Relaxed structures: amorphous Si10Te58S32

A learned potential made each cell by melting and quenching, and DFT then relaxed it at 0 K.

A cell of the glass, with its volume free (32 S, 10 Si and 58 Te atoms), relaxed in r2SCAN+rVV10:
100
Lattice="14.8735 0 0 0 14.8735 0 0 0 14.8735" pbc="T T T"
S 2.363 13.57 0.057
S 10.511 3.562 0.192
Te 14.688 8.894 0.229
S 7.787 5.275 0.594
S 7.273 1.803 0.803
Te 13.55 5.882 0.907
Si 8.628 3.408 1.202
Te 6 11.598 1.184
S 14.674 14.475 1.743
Te 11.117 11.65 1.889
Te 10.732 7.454 2.047
Te 9.144 9.777 2.136
Te 3.644 10.421 2.171
Te 0.55 4.215 2.375
Te 4.257 4.803 2.365
Si 7.707 1.323 2.841
Te 0.27 12.259 2.884
Te 13.737 8.748 3.051
S 8.55 14.267 3.089
S 8.963 3.02 3.27
Te 13.17 3.117 3.487
Te 2.659 6.785 3.476
Te 2.661 2.342 3.665
Te 13.741 0.34 3.845
Te 2.934 12.828 3.788
S 0.853 9.703 4.013
Te 4.703 8.579 4.076
S 6.061 1.143 4.162
S 5.753 12.434 4.444
Si 6.97 14.085 4.572
Te 11.308 12.169 4.721
Te 8.154 7.478 4.816
Te 11.766 9.5 5.247
Te 1.407 0.301 5.301
Te 10.326 5.914 5.461
Te 6.093 6.115 6.025
Te 3.461 3.632 6.156
S 12.775 1.228 6.549
S 7.675 13.985 6.581
Te 9.418 0.79 6.658
Te 7.912 3.137 6.692
Te 14.548 10.282 6.719
Te 14.774 4.225 7.005
Te 14.5 7.304 7.047
Te 6.238 10.157 6.999
Te 3.673 1.187 7.392
Te 12.073 3.605 7.596
Te 2.394 7.493 7.598
Te 8.872 10.277 7.814
Te 2.336 10.443 7.816
Te 11.36 12.715 7.871
Te 13.629 14.409 7.977
Te 10.772 6.195 8.165
Te 5.69 7.785 8.269
S 2.123 13.16 8.491
S 4.277 4.817 8.623
Te 1.346 1.304 9.028
S 0.897 3.67 9.146
Te 8.286 4.342 9.086
Te 13.036 10.848 9.065
S 7.137 0.078 9.807
Te 5.581 3.391 9.983
S 5.144 11.943 10.018
S 8.455 10.666 10.181
Si 3.196 12.861 10.261
Te 2.289 6.948 10.422
Si 5.768 13.754 10.935
S 10.214 13.802 11.119
S 3.887 14.721 11.1
Te 0.354 8.741 11.183
Te 10.05 9.108 11.2
Te 13.034 7.032 11.441
S 12.337 1.852 11.482
Si 8.319 14.658 11.547
S 2.023 11.741 11.647
Te 7.633 6.77 11.833
S 2.225 2.954 12.172
S 9.488 5.175 12.202
S 0.259 14.749 12.248
Si 10.84 0.581 12.3
Te 5.599 4.929 12.314
Te 5.143 9.193 12.397
S 13.228 11.304 12.38
S 8.963 1.544 12.562
S 6.946 13.491 12.695
Si 13.463 0.939 13.056
Te 13.852 5.008 13.06
Te 11.011 10.659 13.192
Si 1.334 1.415 13.282
Te 3.539 11.9 13.576
Te 2.077 6.518 13.89
S 11.899 14.751 14.028
Si 9.59 5.344 14.312
Te 7.163 9.73 14.35
S 14.519 2.18 14.42
S 2.947 0.61 14.466
Te 2.983 3.964 14.475
S 10.601 7.197 14.506
Te 4.569 7.572 14.591
Te 14.273 11.566 14.632

A cell of the glass, with its volume free (32 S, 10 Si and 58 Te atoms), relaxed in r2SCAN+rVV10:
100
Lattice="14.7785 0 0 0 14.7785 0 0 0 14.7785" pbc="T T T"
Te 10.123 6.43 0.232
Te 0.331 9.108 0.361
Te 0.432 13.09 0.608
Te 6.239 1.967 0.931
Te 5.123 12.807 0.9
S 9.017 13.143 0.872
Te 6.479 10.458 1.043
Te 1.275 0.963 1.109
Te 6.014 6.594 1.106
Te 2.901 9.733 1.125
Te 2.221 4.086 1.259
Te 10.76 11.774 1.605
Te 13.65 2.2 2.006
S 13.556 6.229 2.107
S 13.693 9.736 2.245
Te 3.669 7.387 2.36
S 10.142 0.88 2.858
Te 9.7 6.244 2.971
Te 4.197 3.301 3.078
Si 13.863 7.921 3.366
Te 12.075 4.861 3.507
Te 11.396 13.753 4.002
Te 13.878 0.301 4.105
S 7.748 3.068 4.13
S 3.148 14.324 4.115
S 5.718 9.823 4.17
S 1.481 11.341 4.311
S 0.999 7.87 4.357
S 6.504 13.109 4.366
Si 9.304 1.662 4.585
Te 2.168 4.254 4.885
Te 7.077 7.79 4.99
S 12.603 8.066 5.081
S 12.702 11.561 5.056
Si 6.837 11.201 5.307
Te 4.898 6.09 5.362
S 8.988 10.909 5.395
Si 4.856 14.01 5.37
Si 2.299 12.907 5.467
S 10.583 3.04 5.626
Si 14.639 11.521 5.728
S 5.338 1.236 5.909
Si 8.636 3.991 5.87
S 8.953 6.007 6.02
Si 14.503 8.143 6.049
S 8.758 0.195 6.06
Te 13.731 2.131 6.297
Te 1.64 2.2 6.614
S 3.953 12.715 6.804
S 0.638 13.259 6.766
Si 7.157 1.177 7.092
S 0.052 9.917 7.187
S 0.146 6.53 7.354
S 6.44 10.978 7.396
S 4.034 6.998 7.453
Si 8.545 10.655 7.484
S 7.631 3.217 7.607
S 9.185 8.683 8.015
Te 12.393 14.024 8.03
Te 11.738 4.739 8.459
S 6.857 0.069 8.836
Te 6.016 6.509 8.813
S 4.274 2.899 8.863
Te 13.109 7.123 8.882
S 9.124 12.104 8.917
Te 10.55 0.974 9.024
Te 11.497 11.716 9.309
Te 2.672 9.436 9.496
Te 4.397 0.659 9.645
Te 14.631 2.594 10.337
Te 5.167 4.507 10.526
Te 9.284 8.855 10.479
Te 5.153 9.599 10.611
Te 0.767 5.06 10.727
Te 10.706 4.6 11.03
Te 8.415 6.244 10.966
S 14.093 10.663 11.077
Te 0.76 13.007 11.1
Te 1.924 0.902 11.4
Te 11.366 1.073 11.648
Te 5.397 12.193 11.626
Te 7.529 1.805 11.681
Te 1.093 8.946 11.762
Te 11.867 7.72 12.025
Te 3.016 6.776 12.839
Te 12.29 10.308 12.933
S 7.698 14.624 12.925
Te 13.716 13.918 13.141
Te 14.159 5.942 13.187
Te 5.525 7.729 13.373
Te 10.179 13.876 13.432
Te 3.299 3.727 13.546
Te 8.144 10.583 13.488
Te 3.281 12.432 13.491
Te 7.335 3.713 13.822
Te 13.311 3.449 13.968
Te 4.175 1.021 14.058
Te 10.312 3.756 14.329
S 11.732 0.403 14.721
S 10.095 9.783 14.695

A cell of the glass, with its volume free (32 S, 10 Si and 58 Te atoms), relaxed in r2SCAN+rVV10:
100
Lattice="14.6743 0 0 0 14.6743 0 0 0 14.6743" pbc="T T T"
S 0.111 11.267 0.164
Si 2.193 11.532 0.526
Te 11.079 3.341 0.631
Si 1.677 6.583 0.634
Te 5.851 6.418 0.714
S 14.252 6.952 0.675
Te 14.399 0.155 0.918
Te 8.021 4.738 1.038
S 2.366 4.595 1.078
Te 6.615 10.481 1.078
Te 6.43 0.76 1.258
Te 9.303 14.165 1.279
S 4.789 2.549 1.803
S 2.507 7.995 1.983
S 10.39 9.049 2.006
Si 14.671 11.559 2.284
S 2.113 11.525 2.661
Te 12.089 5.622 2.786
S 13.714 13.417 2.764
S 2.223 0.367 2.992
Te 11.005 1.822 2.992
Te 9.506 7.049 3.204
Te 6.692 8.205 3.194
Si 4.115 1.322 3.399
S 13.756 10.058 3.445
Te 11.264 10.791 3.442
Te 8.512 12.435 3.45
S 5.666 14.588 3.614
Te 0.993 7.43 3.869
S 0.008 2.91 4.144
S 11.221 3.96 4.274
Te 4.891 10.861 4.318
Si 1.595 1.559 4.627
Te 6.908 5.054 4.653
S 2.273 5.635 4.781
S 3.506 2.362 5.167
Te 7.626 2.496 5.296
Te 7.267 9.928 5.432
Te 9.025 13.868 5.771
Si 13.888 2.08 5.971
Te 3.691 7.24 5.973
Te 11.759 13.303 5.98
S 11.903 1.462 6.06
S 0.643 0.499 6.218
Te 4.173 12.717 6.204
Te 11.086 10.611 6.556
Te 13.622 7.625 6.764
Te 0.133 11.218 6.778
Te 11.651 5.714 7.081
Te 5.405 5.523 7.233
Te 9.327 7.217 7.271
S 14.256 3.646 7.407
Te 9.151 2.813 7.588
Te 2.639 10.839 7.7
Te 5.799 8.908 8.022
Te 6.436 11.63 8.43
S 5.825 1.191 8.544
Te 1.241 6.361 8.722
Te 13.738 12.993 8.737
S 2.788 3.031 8.948
S 2.866 14.324 8.874
Te 10.104 14.176 9.123
Si 3.949 1.391 9.53
Te 14.256 2.507 9.543
Te 7.067 3.117 9.456
Te 11.252 11.403 9.479
Te 13.097 8.795 9.722
Te 3.71 5.304 9.872
Te 9.307 7.992 9.961
Te 1.635 8.731 10.098
Te 11.588 2.497 10.189
Te 11.531 5.304 10.482
Te 8.259 11.007 10.523
Te 4.439 8.233 10.56
S 0.303 12.165 10.734
Si 2.98 13.876 10.954
Te 8.166 13.856 11.012
S 3.915 11.991 11.229
Te 7.664 6.13 11.371
S 4.035 0.903 11.65
S 0.954 13.831 11.737
Te 12.94 9.169 12.537
S 1.627 3.303 12.551
Te 12.168 12.82 12.726
Te 10.079 5.636 12.842
S 4.789 4.242 12.886
Te 13.446 5.938 13.21
S 2.449 6.725 13.332
Te 10.335 8.888 13.319
Si 4.266 11.875 13.355
Te 9.701 1.618 13.517
S 6.346 11.948 13.578
Te 7.082 2.751 13.708
Te 14.138 3.298 13.694
Si 2.879 4.62 13.657
Te 6.899 8.423 13.797
Te 9.872 11.838 13.84
S 3.302 10.1 14.093
S 12.433 0.062 14.254
S 3.184 13.31 14.523

A cell of the glass, with its volume free (32 S, 10 Si and 58 Te atoms), relaxed in r2SCAN+rVV10:
100
Lattice="14.8608 0 0 0 14.8608 0 0 0 14.8608" pbc="T T T"
S 7.749 14.195 0.215
Si 14.703 12.147 0.398
Si 12.088 13.154 0.402
Te 11.249 4.607 0.555
S 4.47 12.654 0.848
Si 8.93 12.595 0.966
S 13.916 14.057 1.024
Te 13.055 2.609 1.142
S 1.113 7.516 1.203
Te 4.967 1.631 1.312
Te 1.02 5.151 1.508
Si 6.319 13.347 1.603
S 1.024 11.073 1.732
Te 5.165 6.673 1.834
Te 12.253 6.892 1.923
S 10.715 13.049 2.036
Te 6.764 3.642 2.073
Te 4.328 9.268 2.35
S 7.581 11.788 2.391
Te 9.304 2.228 2.784
Te 8.354 8.552 3.149
S 5.881 14.804 3.057
Te 9.199 5.832 3.346
Te 14.004 9.872 3.254
Te 11.986 1.343 3.418
Te 2.79 0.247 3.525
Te 3.505 5.033 3.501
S 0.668 1.381 3.772
Te 14.44 5.101 3.976
S 13.55 12.035 4.279
S 11.934 9.151 4.715
Te 5.675 3.61 4.843
S 2.396 13.059 4.819
Te 1.339 3.31 5.224
Te 8.265 0.952 5.298
Te 1.707 9.443 5.328
S 10.26 12.354 5.42
Te 12.032 3.408 5.523
Si 12.037 11.088 5.453
Te 7.855 9.37 5.666
Te 8.135 5.491 5.907
Te 5.662 7.706 6.288
S 5.488 13.417 6.347
Si 3.388 13.657 6.595
Te 0.171 7.649 6.823
S 10.066 6.738 6.864
Te 2.606 5.78 6.965
Te 9.812 2.506 7.064
Te 3.934 9.723 7.082
S 2.706 0.677 7.393
Te 13.779 1.175 7.396
Si 10.555 12.261 7.509
S 12.349 11.12 7.577
Te 6.559 0.311 7.695
Te 4.644 3.827 7.691
Te 11.519 5.102 8.034
S 2.656 12.411 8.194
S 8.878 11.416 8.567
S 10.732 14.024 8.719
Te 6.677 5.608 8.797
Si 1.765 14.249 8.835
S 14.526 14.19 8.886
Te 1.058 9.077 9.288
Te 0.532 4.778 9.389
Te 8.932 7.944 9.437
Te 13.138 2.748 9.543
Te 7.395 2.835 9.637
Te 2.767 6.62 9.943
Si 9.775 12.652 10.048
Te 4.748 14.045 10.581
S 14.261 8.629 10.787
Te 10.919 6.532 10.916
S 2.356 14.499 10.861
Te 9.82 2.683 10.993
S 2.708 10.568 11.11
Te 5.687 9.408 11.214
S 11.181 11.608 11.294
S 8.096 9.196 11.409
S 8.538 13.499 11.546
Te 14.26 5.775 11.831
Te 5.073 3.266 11.909
Te 0.365 1.88 12.112
Te 5.605 0.676 12.669
Te 2.098 6.848 12.65
Si 10.059 12.619 12.781
S 13.735 3.573 12.963
Te 11.017 8.287 13.017
Te 7.618 5.3 13.3
Te 5.044 7.592 13.262
Te 1.912 10.379 13.262
S 1.014 12.628 13.528
Te 8.96 2.843 13.614
S 11.141 14.241 13.671
S 9.326 11.221 14.224
Te 3.512 3.67 14.338
Te 1.788 1.518 14.432
Te 9.083 7.123 14.748
Te 13.878 7.77 14.701
Te 4.937 10.327 14.722
S 12.825 11.24 14.706

A cell of the glass, with its volume free (32 S, 10 Si and 58 Te atoms), relaxed in r2SCAN+rVV10:
100
Lattice="14.7945 0 0 0 14.7945 0 0 0 14.7945" pbc="T T T"
Si 5.408 0.486 0.169
Si 11.118 0.598 0.341
S 7.069 9.91 0.253
S 3.975 11.671 0.447
Te 4.556 5.327 1.068
S 10.585 9.452 1.264
Te 13.978 10.597 1.263
S 3.746 1.122 1.38
Si 5.412 10.47 1.466
S 9.65 3.989 1.574
S 6.86 0.437 1.746
Te 12.193 3.874 1.744
S 8.879 12.51 1.682
Te 0.438 2.874 2.062
S 7.998 7.008 2.263
S 4.344 8.831 2.32
S 10.763 0.708 2.432
Te 1.86 13.284 2.455
Si 9.988 10.972 2.627
Te 14.034 14.119 2.638
Si 9.674 8.199 2.749
Te 0.444 7.011 2.941
Si 5.211 1.067 2.975
Si 9.294 5.467 3.029
Te 1.188 10.664 3.203
S 6.139 11.407 3.235
Si 9.853 13.699 3.181
S 11.031 6.702 3.41
Te 1.783 4.68 3.62
S 11.401 12.21 3.635
S 5.681 3.018 3.655
S 9.113 9.724 4.116
Si 4.925 9.87 4.11
S 4.762 14.444 4.496
Te 8.33 2.346 4.67
S 8.771 14.256 4.845
S 8.505 4.813 4.885
S 3.298 10.706 5.133
Te 2.283 14.689 5.099
Te 13.899 0.134 5.253
S 6.225 8.728 5.348
Te 0.503 7.955 5.541
Te 5.099 6.578 5.678
Te 4.043 3.237 5.826
S 11.906 3.885 5.793
Te 12.931 9.427 5.77
Te 10.737 1.804 6.07
Te 14.196 3.386 6.734
Te 10.626 11.456 6.722
Te 12.018 7.102 7.034
Te 6.808 12.348 7.106
Te 5.826 1.51 7.298
Te 12.888 13.017 7.423
S 2.215 0.881 7.632
Te 9.322 7.141 7.586
Te 4.139 11.517 7.608
S 2.184 2.916 7.653
Te 3.636 7.224 7.888
Te 7.48 3.619 8.253
S 7.512 10.404 8.449
S 7.494 14.03 8.532
Te 9.832 2.36 8.737
Te 13.387 1.793 8.864
Te 0.948 12.907 8.929
Te 0.227 6.455 9.018
Te 0.474 10.142 9.201
Te 9.664 11.09 9.313
Te 4.204 0.613 9.7
Te 5.368 6.778 10.011
Te 12.491 5.687 10.113
Te 9.566 7.96 10.201
Te 5.037 4.099 10.445
Te 4.388 11.662 10.495
Te 2.713 9.477 10.799
Te 12.667 12.101 10.765
S 11.253 14.094 11.06
Te 13.517 3.366 11.173
Te 2.287 3.697 11.17
Te 2.16 13.63 11.4
Te 9.482 5.33 11.492
Te 1.435 6.298 11.518
Te 6.414 0.508 11.566
S 0.069 0.225 11.967
Te 13.803 8.544 12.441
Te 11.28 10.466 12.702
S 9.278 11.976 12.886
Si 10.485 13.693 13.023
Te 5.95 8.654 13.275
S 5.75 1.952 13.437
Te 5.271 13.098 13.645
S 9.431 0.593 13.803
Te 6.341 6.024 13.831
Te 10.158 6.637 13.831
Te 0.883 9.84 14.007
Te 1.093 0.582 14.086
Te 1.35 3.47 14.111
Te 12.845 6.423 14.255
S 12.08 13.613 14.463
S 12.274 2.359 14.671
Te 2.268 6.28 14.731

A cell of the glass, with its volume free (32 S, 10 Si and 58 Te atoms), relaxed in r2SCAN+rVV10:
100
Lattice="14.895 0 0 0 14.895 0 0 0 14.895" pbc="T T T"
S 11.795 7.733 0.381
S 14.332 12.98 0.658
Si 9.857 2.951 0.813
Te 7.181 12.861 0.756
S 13.131 4.847 0.976
S 9.565 5.083 0.965
Te 4.474 2.618 1.169
Te 6.24 7.113 1.295
Te 3.462 6.76 1.434
Te 10.118 11.281 1.42
Te 12.183 13.844 1.392
Si 11.418 5.981 1.54
S 5.868 10.967 1.606
Te 8.901 8.731 1.816
Te 0.915 0.604 2.147
S 0.999 9.818 2.283
S 10.271 1.902 2.628
Te 0.972 3.292 2.664
S 2.966 12.559 3.134
Te 8.037 1.275 3.344
Si 4.92 11.641 3.385
S 11.164 6.209 3.638
Te 4.788 3.555 3.699
Si 2.267 10.668 3.784
S 14.804 7.019 3.896
Te 7.516 4.049 3.991
Si 14.767 9.162 3.981
Te 9.763 12.575 4.014
Te 13.569 3.473 4.117
Te 12.493 13.031 4.146
S 4.161 9.777 4.191
Te 6.303 6.94 4.325
S 12.663 9.386 4.275
Te 8.202 8.92 4.475
Si 12.79 7.263 4.573
S 6.18 12.806 4.566
Te 3.012 0.919 4.792
Te 0.443 14.679 4.958
S 0.969 10.298 5.45
Te 1.872 4.613 6.049
Te 8.942 14.787 6.251
Te 10.951 1.814 6.425
S 12.597 6.464 6.542
Te 4.412 12.758 6.572
Te 14.542 3.082 6.806
S 10.333 9.178 7.183
Te 3.662 1.931 7.278
Te 6.182 4.284 7.309
Te 8.731 5.499 7.567
Te 7.468 9.254 7.728
Si 11.979 8.089 7.827
Te 2.435 6.396 8.02
S 5.002 9.208 7.953
Te 0.266 14.392 8.013
Te 5.49 14.746 8.049
S 13.57 9.429 8.142
Te 11.902 11.346 8.452
Te 10.037 3.241 8.578
Te 2.102 12.329 8.571
Te 9.737 13.687 8.797
Te 4.436 4.98 9.422
S 11.622 6.757 9.521
S 4.46 10.471 9.481
Te 7.515 12.249 9.551
Te 14.839 4.175 9.651
Te 7.652 7.479 10.042
Te 13.561 12.923 10.052
Te 3.278 13.955 10.507
Te 12.778 2.559 10.552
Te 3.436 8.481 10.779
Te 10.214 8.02 10.982
Te 2.345 2.921 11.107
S 6.121 3.03 11.34
S 0.005 8.952 11.513
S 9.381 0.871 11.663
S 1.784 9.941 11.847
Te 6.326 13.559 11.812
S 9.425 4.228 11.931
S 2.242 6.418 12.074
Te 7.292 9.543 12.144
Te 14.183 0.92 12.323
Te 7.199 5.023 12.427
S 4.616 2.312 12.451
S 13.509 6.047 12.521
Te 12.241 11.732 12.561
Si 0.427 7.198 12.685
Te 1.655 13.501 12.726
Te 8.818 13.752 13.032
Si 9.519 2.393 13.091
Te 0.962 2.777 13.493
S 11.829 13.86 13.461
Te 5.355 8.374 13.643
S 11.322 2.426 14.249
Te 3.329 11.857 14.183
Te 3.64 4.813 14.439
Si 13.424 6.522 14.594
Te 14.019 10.826 14.582
S 8.086 2.333 14.691
Te 4.794 14.151 14.716
S 0.395 7.507 14.816
